Relaxed surfaces of Cu2HgSnTeSe3 (Cm)

Miller indices refer to the conventional cell with roughly a = 8.5 Å, b = 8.5 Å, c = 7.3 Å, beta = 125.6°. A slab's termination, or an adsorbate's site, needn't be the most stable one. Unless it was free, the lattice is the bulk crystal's, which may come from another functional.

A (001) slab (6 Cu, 3 Hg, 9 Se, 3 Sn and 3 Te atoms), relaxed in r2SCAN+rVV10 with the first 14 atoms held:
24
Lattice="5.931 0 0 0.01 5.931 0 0 0 31.7432" pbc="T T F"
Se 5.916 3.033 11.766
Se 3.043 5.911 11.766
Cu 4.391 1.583 12.961
Cu 1.591 4.388 12.961
Te 0.083 0.083 14.239
Se 2.999 2.994 14.308
Sn 1.604 1.601 15.977
Hg 4.491 4.483 15.98
Se 2.98 0.102 17.587
Se 0.107 2.98 17.587
Cu 4.586 1.457 18.782
Cu 1.465 4.584 18.782
Se 0.064 0.063 20.129
Te 3.089 3.083 20.06
Te 3.187 2.95 8.313
Cu 1.452 4.618 8.407
Se 5.729 0.199 8.544
Hg 1.555 1.542 10.129
Sn 4.541 4.535 10.16
Hg 1.565 1.54 21.838
Sn 4.61 4.594 21.802
Se 3.294 0.178 23.437
Se 5.92 3.081 23.432
Cu 1.638 4.607 23.432

A (001) slab (6 Cu, 3 Hg, 9 Se, 3 Sn and 3 Te atoms), relaxed in r2SCAN+rVV10 with the first 8 atoms held:
24
Lattice="5.931 0 0 0.01 5.931 0 0 0 30.074" pbc="T T F"
Hg 1.485 1.483 12.964
Sn 4.539 4.532 12.961
Se 5.916 3.033 14.572
Se 3.043 5.911 14.572
Cu 4.391 1.583 15.766
Cu 1.591 4.388 15.766
Te 0.083 0.083 17.044
Se 2.999 2.994 17.113
Sn 1.6 1.597 6.988
Hg 3.553 3.547 7.51
Se 2.939 0.098 8.751
Se 0.103 2.939 8.751
Cu 4.57 1.418 9.918
Cu 1.426 4.568 9.918
Te 3.008 3.003 11.215
Se 0.005 0.005 11.309
Sn 1.602 1.599 18.756
Hg 4.504 4.496 18.851
Se 2.938 0.176 20.404
Se 0.181 2.938 20.404
Cu 4.57 1.508 21.684
Cu 1.515 4.567 21.684
Se 5.47 5.461 22.731
Te 3.62 3.613 22.856

A (100) slab (6 Cu, 3 Hg, 9 Se, 3 Sn and 3 Te atoms), relaxed in r2SCAN+rVV10 with the first 8 atoms held:
24
Lattice="7.1478 0 0 0 8.3806 0 0 0 22.1365" pbc="T T F"
Hg 1.235 0 10.618
Cu 4.718 2.209 10.558
Cu 4.718 6.172 10.558
Sn 1.164 4.19 10.713
Se 5.808 4.19 11.349
Te 5.707 0 11.372
Se 2.525 2.157 11.578
Se 2.525 6.223 11.578
Sn 3.745 0 6.612
Cu 0.082 1.905 7.826
Hg 3.882 4.19 7.792
Cu 0.082 6.476 7.826
Se 1.387 0 7.894
Te 1.102 4.19 7.857
Se 4.941 1.877 8.164
Se 4.941 6.503 8.164
Cu 2.291 1.978 14.004
Cu 2.291 6.402 14.004
Sn 5.847 0 14.156
Hg 5.765 4.19 14.23
Se 3.355 0 14.849
Se 0.06 2.031 14.932
Se 0.06 6.35 14.932
Te 3.145 4.19 14.978

A (20-1) slab (6 Cu, 3 Hg, 9 Se, 3 Sn and 3 Te atoms), relaxed in r2SCAN+rVV10 with the first 8 atoms held:
24
Lattice="7.1726 0 0 -2.2765 6.8017 0 0 0 24.8561" pbc="T T F"
Hg 0.183 5.032 11.337
Se 0.227 2.342 11.357
Se 2.748 5.843 11.357
Sn 4.905 1.632 11.456
Cu 1.314 1.776 13.441
Se 3.564 2.598 13.441
Cu 3.629 4.992 13.441
Te -1.216 6.038 13.519
Sn -0.009 5.169 6.899
Se 0.433 2.53 7.192
Se 2.634 5.588 7.192
Hg 5.425 1.258 7.576
Se -1.131 5.977 9.222
Cu 1.177 1.571 9.254
Te 3.535 2.619 9.26
Cu 3.78 5.187 9.254
Se 0.191 2.441 15.46
Se 2.642 5.846 15.46
Sn 0.187 5.029 15.707
Hg 4.693 1.785 15.839
Cu 1.537 1.389 17.072
Cu 4.067 4.903 17.072
Se -1.089 5.947 17.709
Te 3.432 2.693 18.056

A (110) slab (12 Cu, 6 Hg, 18 Se, 6 Sn and 6 Te atoms), relaxed in r2SCAN+rVV10 with the first 22 atoms held:
48
Lattice="7.1478 0 0 -2.2761 10.8155 0 0 0 30.1726" pbc="T T F"
Se 4.961 0.944 11.818
Se 0.249 6.352 11.818
Hg 3.671 3.223 12.438
Hg -1.041 8.63 12.438
Te 0.995 2.746 13.022
Te 3.431 8.154 13.022
Cu 0.006 4.972 13.788
Cu 2.442 10.38 13.788
Se 4.961 4.287 14.545
Se 0.249 9.695 14.545
Sn 1.164 1.002 15.159
Sn 3.6 6.41 15.159
Se 5.808 0.599 15.653
Se 1.096 6.007 15.653
Cu 4.718 2.635 16.292
Cu 0.006 8.043 16.292
Se 2.525 2.03 17.115
Se 4.961 7.438 17.115
Hg 1.235 4.309 17.735
Hg 3.671 9.716 17.735
Te 5.707 3.832 18.319
Te 0.995 9.24 18.319
Te 3.353 1.312 7.539
Te -1.079 7.127 7.552
Hg 5.702 2.247 8.207
Cu 2.822 3.31 8.946
Cu 4.812 8.715 9.044
Se 2.512 8.451 9.063
Se 0.429 3.378 9.354
Sn -1.05 5.602 9.724
Sn 1.313 10.519 9.926
Se -1.252 10.343 10.346
Se 3.639 4.948 10.37
Cu 2.422 7.004 10.946
Cu -0.029 1.592 10.984
Cu 2.378 0.692 19.161
Cu 4.906 6.128 19.162
Se 2.613 5.386 19.758
Se -2.147 10.787 19.825
Sn 1.039 7.354 20.372
Sn 6.023 2.186 20.52
Se 3.385 1.957 20.982
Cu 4.514 8.816 21.009
Cu 1.703 3.784 21.157
Se -1.309 6.904 21.203
Hg 1.598 10.522 21.882
Se 2.562 8.294 22.31
Se 0.01 3.098 22.519
